Relaxed surfaces of WCd7As16 (I222)

Miller indices refer to the conventional cell with roughly a = 11.2 Å, b = 11.2 Å, c = 9.2 Å. A slab's termination, or an adsorbate's site, needn't be the most stable one. Unless it was free, the lattice is the bulk crystal's, which may come from another functional.

A (101) slab (32 As, 14 Cd and 2 W atoms), relaxed in r2SCAN+rVV10 with the first 18 atoms held:
48
Lattice="9.1846 0 0 -2.2192 8.9124 0 0 0 28.6616" pbc="T T F"
As 7.348 2.806 11.991
Cd 3.955 0.556 12.252
As 5.49 4.362 12.397
As 6.588 0.659 12.87
Cd -2.21 8.905 12.986
As -0.94 6.56 13.3
As 2.798 6.261 13.528
Cd -0.617 4.013 14.083
As 0.95 7.788 14.192
As 2.073 4.083 14.47
Cd 4.679 3.522 14.819
As 5.853 1.129 15.167
As 0.535 0.934 15.445
Cd 4.216 7.414 15.554
As 7.791 2.359 16.109
As 6.766 7.716 16.337
Cd 0.164 7.05 16.651
As 1.44 4.682 16.767
As -1.65 8.677 7.131
Cd -0.02 6.75 7.889
As 5.299 4.516 8.123
Cd 1.92 1.862 8.21
As 1.433 4.593 8.765
As 3.442 5.994 8.914
As 4.527 2.435 9.054
As 6.436 8.399 9.31
Cd 6.798 1.31 9.669
Cd 6.627 5.663 10.075
As 0.838 8.072 10.201
As 1.13 0.658 10.673
W 2.429 5.322 11.072
As -0.043 5.962 11.126
As 3.61 3.164 11.308
As 5.318 4.557 17.222
Cd 1.857 2.066 17.561
As 3.353 5.932 17.669
As 4.631 2.347 18.082
W 7.066 1.402 18.338
As 6.136 8.189 18.735
As 0.445 7.844 19.134
Cd 2.931 8.543 19.185
Cd 6.909 5.301 19.288
As 1.006 0.66 19.678
Cd 1.921 4.59 19.902
As 7.07 2.291 20.449
As 3.755 2.754 20.382
As -0.124 6.004 20.596
As 5.56 3.992 21.302

A (101) slab (32 As, 14 Cd and 2 W atoms), relaxed in r2SCAN+rVV10 with the first 18 atoms held:
48
Lattice="9.1846 0 0 -2.2192 8.9124 0 0 0 28.5912" pbc="T T F"
As 7.348 2.806 11.642
Cd 3.955 0.556 11.903
As 5.49 4.362 12.049
As 6.588 0.659 12.521
Cd -2.21 8.905 12.637
As -0.94 6.56 12.951
As 2.798 6.261 13.179
Cd -0.617 4.013 13.734
As 0.95 7.788 13.843
As 2.073 4.083 14.121
Cd 4.679 3.522 14.47
As 5.853 1.129 14.819
As 0.535 0.934 15.097
Cd 4.216 7.414 15.206
As 7.791 2.359 15.76
As 6.766 7.716 15.989
Cd 0.164 7.05 16.302
As 1.44 4.682 16.419
As 5.263 4.572 7.813
Cd -0.734 6.644 7.908
As 1.36 4.905 8.178
As 3.395 6.126 8.562
As 4.551 2.488 8.749
Cd 1.811 2.485 8.794
As 6.351 8.25 8.853
Cd 6.789 1.25 9.344
As 0.847 8.058 9.789
Cd 6.289 5.797 9.952
As 1.02 0.484 10.223
W 2.304 5.366 10.709
As -0.116 5.912 10.765
As 3.594 3.2 11.027
As 5.296 4.698 16.828
Cd 1.93 2.091 17.195
As 3.284 6.008 17.288
As 4.623 2.596 17.904
W 7.036 1.771 18.14
As 6.143 8.553 18.179
Cd 2.924 8.683 18.702
As 0.478 7.652 18.862
As 1.136 0.607 19.272
Cd 5.439 6.352 19.274
As 7.444 3.987 19.467
Cd 2.083 4.599 19.634
As 3.968 2.95 20.236
As -0.109 5.777 20.343
As 7.965 1.838 20.387
As 5.603 4.561 21.055

A (011) slab (32 As, 14 Cd and 2 W atoms), relaxed in r2SCAN+rVV10 with the first 20 atoms held:
48
Lattice="9.1846 0 0 2.3794 8.871 0 0 0 29.0274" pbc="T T F"
As 4.981 6.127 11.676
Cd 6.201 8.525 11.964
As 6.512 0.006 12.14
As 7.778 3.661 12.559
Cd 11.497 8.819 12.799
As 5.878 2.204 13.038
As 9.736 2.48 13.458
Cd 1.588 4.987 13.633
As 4.221 5.543 13.921
As 3.045 0.284 14.503
Cd 6.827 5.237 14.524
As 3.487 7.664 14.923
As 7.353 7.77 15.245
Cd 6.414 1.152 15.473
As 9.016 1.922 15.765
As 9.987 5.532 16.141
W 2.232 1.712 16.365
As 8.097 4.082 16.589
As 2.651 4.086 16.966
Cd 4.069 6.399 17.258
As 10.745 6.618 7.447
As 8.418 6.007 7.49
As 2.772 4.418 7.803
Cd 4.824 5.751 8.666
As 5.297 2.064 8.869
As 6.929 7.286 9.182
As 3.429 0.581 9.407
W 9.377 7.22 9.437
As 7.141 0.804 9.773
As 2.134 3.763 10.04
Cd 9.018 2.564 10.32
As 3.096 7.446 10.656
Cd 4.634 3.44 11.024
As 10.443 5.809 11.134
As 6.605 7.232 17.507
As 5.303 2.033 17.745
As 3.336 0.6 18.297
Cd 9.195 6.893 18.301
Cd 9.153 2.224 18.634
As 7.035 0.695 18.851
As 2.119 3.477 19.351
Cd 5.081 3.98 19.492
As 3.237 6.976 19.816
As 10.411 5.545 20.251
Cd 6.799 7.692 20.614
As 6.144 0.732 21.156
As 4.979 5.915 21.182
Cd 10.712 8.288 21.283

A (121) slab (48 As, 21 Cd and 3 W atoms), relaxed in r2SCAN+rVV10 with the first 27 atoms held:
72
Lattice="9.1846 0 0 2.2066 14.3042 0 0 0 27.9256" pbc="T T F"
As 8.211 6.597 11.708
As 3.159 10.93 11.794
Cd 9.034 0.012 11.876
Cd 7.188 13.271 12.37
As 8.654 2.563 12.648
As 4.638 14.085 12.575
As 10.454 11.963 12.905
As 3.27 2.076 13.039
Cd 2.139 5.456 13.018
Cd 7.435 4.785 13.595
As 4.745 5.178 13.618
As 1.52 7.979 13.709
As 5.378 7.531 13.935
As 1.328 3.154 14.144
Cd 4.429 10.901 14.16
Cd 9.668 10.24 14.807
As 7.035 10.866 14.835
As 3.903 13.456 14.798
As 7.77 13.203 15.025
As 3.479 8.555 15.077
W 4.438 2.149 15.23
Cd 0.256 1.219 15.724
As 6.839 2.032 15.855
As 4.019 4.506 15.893
As 5.832 14.287 16.132
As 7.758 4.315 16.217
Cd 6.654 7.701 16.3
As 4.844 2.531 7.477
As 4.282 9.197 7.701
Cd 9.814 5.21 7.977
As 7.344 6.456 7.959
As 3.225 4.246 8.33
Cd 4.261 6.651 8.26
As 8.14 8.773 8.574
Cd 2.314 10.286 9.036
Cd 6.682 12.356 8.954
As 4.086 0.727 9.052
As 9.397 11.935 9.156
As 5.941 9.799 9.397
Cd 6.572 3.256 9.481
As 10.101 14.217 9.487
As 6.404 5.853 10.137
Cd 2.713 2.625 10.421
As 9.291 3.243 10.402
As 5.945 0.836 10.657
As 0.971 5.553 10.69
W 9.121 8.765 10.84
Cd 5.142 8.066 11.299
As 8.637 11.123 11.426
As 2.353 8.589 11.484
Cd 2.646 6.689 16.91
As 9.227 7.427 17.053
As 6.403 10.208 17.077
As 10.029 9.765 17.346
As 5.876 5.288 17.401
Cd 8.705 13.121 17.577
Cd 4.241 11.486 17.701
As 6.1 1.366 18.139
Cd 3.611 2.567 18.075
As 2.182 12.945 18.21
As 0.744 0.958 18.431
As 8.231 10.785 18.685
Cd 8.991 4.284 18.757
As 8.55 6.873 19.34
Cd 5.783 7.453 19.305
As 8.008 1.957 19.528
As 3.142 6.23 19.499
W 2.042 9.708 19.534
As 2.294 4.007 19.778
As 4.363 9.688 19.798
As 10.57 11.863 20.327
As 1.395 7.599 20.692

A (132) slab (64 As, 28 Cd and 4 W atoms), relaxed in r2SCAN+rVV10 with the first 37 atoms held:
96
Lattice="9.1846 0 0 -0.1728 22.434 0 0 0 26.8054" pbc="T T F"
As 3.534 20.391 11.104
Cd 9.034 2.839 12.321
Cd 2.139 8.402 12.367
Cd 4.429 13.965 12.413
W 6.645 19.619 12.367
As 1.52 11.012 12.548
As 3.903 16.596 12.535
As 8.654 5.493 12.575
As 6.226 22.06 12.552
As 7.77 16.393 12.807
As 5.378 10.617 12.857
As 0.78 21.938 12.908
Cd 4.981 1.912 13.011
As 4.745 8.248 13.01
Cd 2.463 18.805 13.035
As -0.139 19.628 13.003
As 2.432 2.75 13.052
As 3.27 5.093 13.055
Cd 7.435 7.858 13.065
As 7.035 14.064 13.082
Cd 0.483 13.445 13.178
As 5.832 17.673 13.679
As 8.247 0.736 13.794
As 3.479 11.846 13.774
As 1.328 6.367 13.925
Cd 6.654 11.25 15.142
W 4.438 5.596 15.188
Cd 8.944 16.813 15.188
Cd 2.05 22.376 15.233
As 1.697 2.573 15.355
As 4.019 8.037 15.373
As 6.275 13.903 15.396
As 8.325 19.423 15.368
As 5.563 2.37 15.627
As 7.758 7.914 15.729
As 2.999 19.028 15.678
As 6.839 5.604 15.824
As 6.594 8.756 7.209
As 7.447 11.144 7.606
Cd 8.972 8.041 7.726
As 4.17 2.73 9.146
As 1.925 19.692 9.331
As 6.195 8.225 9.553
W 8.777 11.397 9.644
As 8.786 13.861 9.558
As 6.423 12.112 9.717
As 7.895 2.203 9.973
As 0.99 7.879 9.994
As 3.2 13.645 10.041
As 6.874 22.377 10.099
Cd 4.137 0.362 10.179
As 0.178 5.585 10.215
Cd 6.533 5.728 10.241
As 2.145 11.433 10.184
As 4.596 16.875 10.18
As 5.553 19.204 10.188
Cd 4.523 10.21 10.276
Cd 6.726 15.358 10.268
Cd 1.716 17.3 10.253
Cd -0.072 21.01 10.348
Cd 2.409 4.147 10.389
As 5.874 3.299 10.833
As 8.198 9.205 10.798
As 1.307 14.811 11
Cd 6.726 21.419 15.456
As 0.833 13.455 15.777
As 2.334 16.601 15.881
Cd 2.566 10.301 15.953
As -0.008 11.163 16.001
Cd 5.109 16.408 16.002
As 4.703 0.115 16.14
Cd 0.446 4.936 16.088
As 3.646 3.685 16.581
As 5.899 9.178 16.626
As 1.081 20.282 16.597
As 8.152 14.8 16.762
Cd 7.353 2.74 17.511
W 2.011 14.042 17.881
Cd -0.039 8.383 18.149
Cd 6.502 12.815 18.182
As 6.161 5.423 18.255
Cd 4.491 7.499 18.325
As 1.73 16.464 18.331
Cd 2.115 1.447 18.352
As 2.486 9.281 18.438
As 8.46 11.114 18.355
As 4.365 14.286 18.407
Cd 3.502 19.943 18.372
As 4.314 0.055 18.532
As 5.447 16.482 18.638
As 0.818 5.055 18.673
As 3.029 11.682 19.032
As 0.059 2.764 19.215
As 8.085 6.351 19.44
As 0.887 12.632 19.602
As 3.511 17.589 19.551

A (132) slab (64 As, 28 Cd and 4 W atoms), relaxed in r2SCAN+rVV10 with the first 37 atoms held:
96
Lattice="9.1846 0 0 -0.1728 22.434 0 0 0 26.8054" pbc="T T F"
As 3.534 20.391 11.104
Cd 9.034 2.839 12.321
Cd 2.139 8.402 12.367
Cd 4.429 13.965 12.413
W 6.645 19.619 12.367
As 1.52 11.012 12.548
As 3.903 16.596 12.535
As 8.654 5.493 12.575
As 6.226 22.06 12.552
As 7.77 16.393 12.807
As 5.378 10.617 12.857
As 0.78 21.938 12.908
Cd 4.981 1.912 13.011
As 4.745 8.248 13.01
Cd 2.463 18.805 13.035
As -0.139 19.628 13.003
As 2.432 2.75 13.052
As 3.27 5.093 13.055
Cd 7.435 7.858 13.065
As 7.035 14.064 13.082
Cd 0.483 13.445 13.178
As 5.832 17.673 13.679
As 8.247 0.736 13.794
As 3.479 11.846 13.774
As 1.328 6.367 13.925
Cd 6.654 11.25 15.142
W 4.438 5.596 15.188
Cd 8.944 16.813 15.188
Cd 2.05 22.376 15.233
As 1.697 2.573 15.355
As 4.019 8.037 15.373
As 6.275 13.903 15.396
As 8.325 19.423 15.368
As 5.563 2.37 15.627
As 7.758 7.914 15.729
As 2.999 19.028 15.678
As 6.839 5.604 15.824
As 6.605 8.748 7.202
As 7.441 11.14 7.583
Cd 8.98 8.032 7.724
As 4.171 2.732 9.15
As 1.927 19.694 9.328
As 6.194 8.228 9.548
W 8.777 11.407 9.622
As 8.783 13.862 9.56
As 6.409 12.096 9.669
As 7.895 2.205 9.971
As 0.988 7.881 9.997
As 3.199 13.642 10.04
As 6.874 22.381 10.101
Cd 4.133 0.364 10.181
As 0.179 5.586 10.215
Cd 6.534 5.733 10.243
As 2.143 11.428 10.184
As 4.595 16.877 10.18
Cd 1.717 17.299 10.245
As 5.556 19.204 10.189
Cd 4.522 10.216 10.271
Cd 6.715 15.344 10.263
Cd -0.061 21.025 10.346
Cd 2.413 4.155 10.39
As 5.877 3.301 10.834
As 8.196 9.21 10.791
As 1.308 14.812 10.999
Cd 6.732 21.425 15.461
As 0.831 13.459 15.774
As 2.331 16.573 15.905
Cd 2.571 10.314 15.96
As -0.002 11.165 15.998
Cd 5.108 16.408 16.011
As 4.704 0.114 16.14
Cd 0.437 4.928 16.079
As 3.652 3.685 16.581
As 5.895 9.173 16.621
As 1.085 20.275 16.597
As 8.156 14.802 16.752
Cd 7.344 2.746 17.52
W 2.11 14.095 17.811
Cd -0.053 8.399 18.146
Cd 6.561 12.838 18.204
Cd 2.133 1.461 18.349
As 6.167 5.417 18.254
Cd 4.491 7.484 18.313
As 8.513 11.133 18.356
As 4.447 14.344 18.403
As 1.733 16.493 18.357
Cd 3.512 19.961 18.374
As 4.328 0.07 18.531
As 2.489 9.258 18.453
As 5.495 16.554 18.645
As 0.822 5.056 18.667
As 3.129 11.68 18.883
As 0.069 2.769 19.207
As 8.092 6.352 19.433
As 1.013 12.651 19.519
As 3.536 17.616 19.554

A (211) slab (48 As, 21 Cd and 3 W atoms), relaxed in r2SCAN+rVV10 with the first 26 atoms held:
72
Lattice="9.1846 0 0 -2.3667 14.3812 0 0 0 27.9909" pbc="T T F"
As 3.326 9.914 11.821
As 7.064 10.286 11.77
As 6.339 12.645 12.026
Cd -0.24 13.306 12
Cd 3.649 12.515 12.397
As 7.168 1.484 12.732
As 3.006 5.969 12.747
As 3.301 1.177 12.878
As 6.433 3.777 13.009
Cd -0.169 4.511 13.065
As 0.571 11.38 13.691
Cd 3.883 3.653 13.839
As 4.965 7.009 13.806
As 1.107 6.628 14.132
As 4.244 9.368 14.068
W 6.645 9.99 14.2
As 0.617 2.655 14.839
As 2.429 12.532 14.813
Cd 1.643 9.176 14.868
As 4.035 0.452 15.108
As -1.371 11.984 15.111
Cd 6.642 1.088 15.336
Cd 1.403 0.236 15.697
As 7.458 8.323 15.852
As 7.912 3.283 16.221
As 2.465 3.656 16.17
As 4.435 1.888 7.304
As 4.603 4.179 7.727
Cd 6.825 5.856 8.045
As 1.749 7.65 7.994
As 1.762 10.128 8.05
As -1.477 12.755 8.247
As -0.695 7.878 8.5
Cd 3.899 11.243 9.063
As 7.66 3.635 9.319
Cd 2.57 4.98 9.382
As 0.389 13.818 9.441
Cd -0.462 10.59 9.465
W 4.205 2.419 9.634
As 5.77 13.148 9.654
As 1.977 1.688 10.139
Cd 8.44 1.313 10.333
As 5.242 9.284 10.415
As 0.199 4.807 10.531
As 5.68 4.256 10.713
Cd 2.174 7.773 10.718
As -0.524 7.123 10.813
Cd 6.049 6.914 11.336
As 5.212 0.692 11.384
Cd 5.009 11.399 16.177
As 1.672 5.991 16.432
Cd 4.339 6.623 16.409
Cd 8.123 5.887 17.01
As 0.314 9.553 17.04
As 5.453 8.907 17.204
As 4.977 13.778 17.209
As -0.702 11.686 17.5
As 0.293 0.263 18.142
As 4.985 4.879 18.363
Cd 5.294 2.25 18.475
As -0.315 2.621 18.501
W 2.111 3.237 18.574
As 1.976 9.589 18.832
Cd 1.389 12.815 18.847
As 3.604 14.225 19.113
Cd 2.195 7.06 19.212
As 2.713 1.147 19.296
As 6.942 6.04 19.415
As 5.942 8.258 19.502
Cd -1.224 9.853 19.807
As 3.181 4.874 20.118
As 0.99 10.826 20.664

A (112) slab (48 As, 21 Cd and 3 W atoms), relaxed in r2SCAN+rVV10 with the first 31 atoms held:
72
Lattice="9.1846 0 0 0.1601 15.9037 0 0 0 28.7123" pbc="T T F"
As 0.986 15.37 11.642
As 7.517 1.898 11.693
As 2.762 5.956 11.736
As 2.915 13.799 11.685
Cd 8.815 11.671 12.868
Cd 4.355 15.711 12.899
Cd 8.554 4.06 12.975
Cd 3.982 7.971 13.07
As 6.672 8.206 13.385
As 2.18 12.29 13.434
As 6.796 0.364 13.505
As 2.002 4.428 13.482
Cd 4.608 3.884 13.883
Cd 0.093 7.859 13.947
W 0.173 15.811 13.947
Cd 4.762 11.835 14.012
As 1.341 13.943 15.094
As 5.878 1.925 15.211
As 6.038 9.768 15.173
As 1.267 5.874 15.328
As 7.938 11.285 15.399
As 3.284 15.459 15.385
As 0.432 1.759 15.549
As 7.768 3.422 15.461
As 3.205 7.395 15.621
As 5.134 5.824 15.663
As 0.712 9.827 15.672
As 5.142 13.885 15.715
Cd 1.849 3.696 16.847
Cd 6.574 7.736 16.878
Cd 1.749 11.988 16.953
As 6.899 6.717 7.442
As 1.153 5.235 7.731
As 9.176 7.467 7.803
As 6.13 8.961 7.908
As 0.196 12.802 8.88
Cd 3.126 6.196 9.067
Cd 8.586 10.359 9.062
Cd 6.379 4.945 9.448
As 9.217 4.055 9.487
As 4.992 7.995 9.768
W 7.64 7.872 9.859
Cd 2.172 11.655 10.147
Cd 6.537 15.606 10.476
Cd 1.535 2.073 10.552
As 4.142 1.358 10.676
As 8.389 13.7 10.947
As 8.417 5.891 11.148
As 3.834 9.788 11.096
As 5.478 3.273 11.35
As 0.908 7.648 11.435
As 5.612 11.403 11.397
As 7.406 9.75 11.631
Cd 7.565 14.743 15.93
As 4.422 12.149 17.394
As 8.844 0.332 17.53
As 4.475 4.5 17.563
Cd 2.334 0.746 17.665
As 0.545 8.703 17.928
W 3.03 8.722 17.855
Cd 7.239 4.236 18.003
Cd 6.743 11.096 17.966
As 3.343 6.336 18.83
As 8.123 6.929 18.846
As 8.248 1.976 19.194
Cd 0.897 5.256 19.17
As 1.381 2.673 19.388
As 3.017 10.774 19.434
As 0.923 12.108 19.437
As 8.619 10.224 19.549
As 4.816 8.05 19.657
As 2.638 8.652 20.51
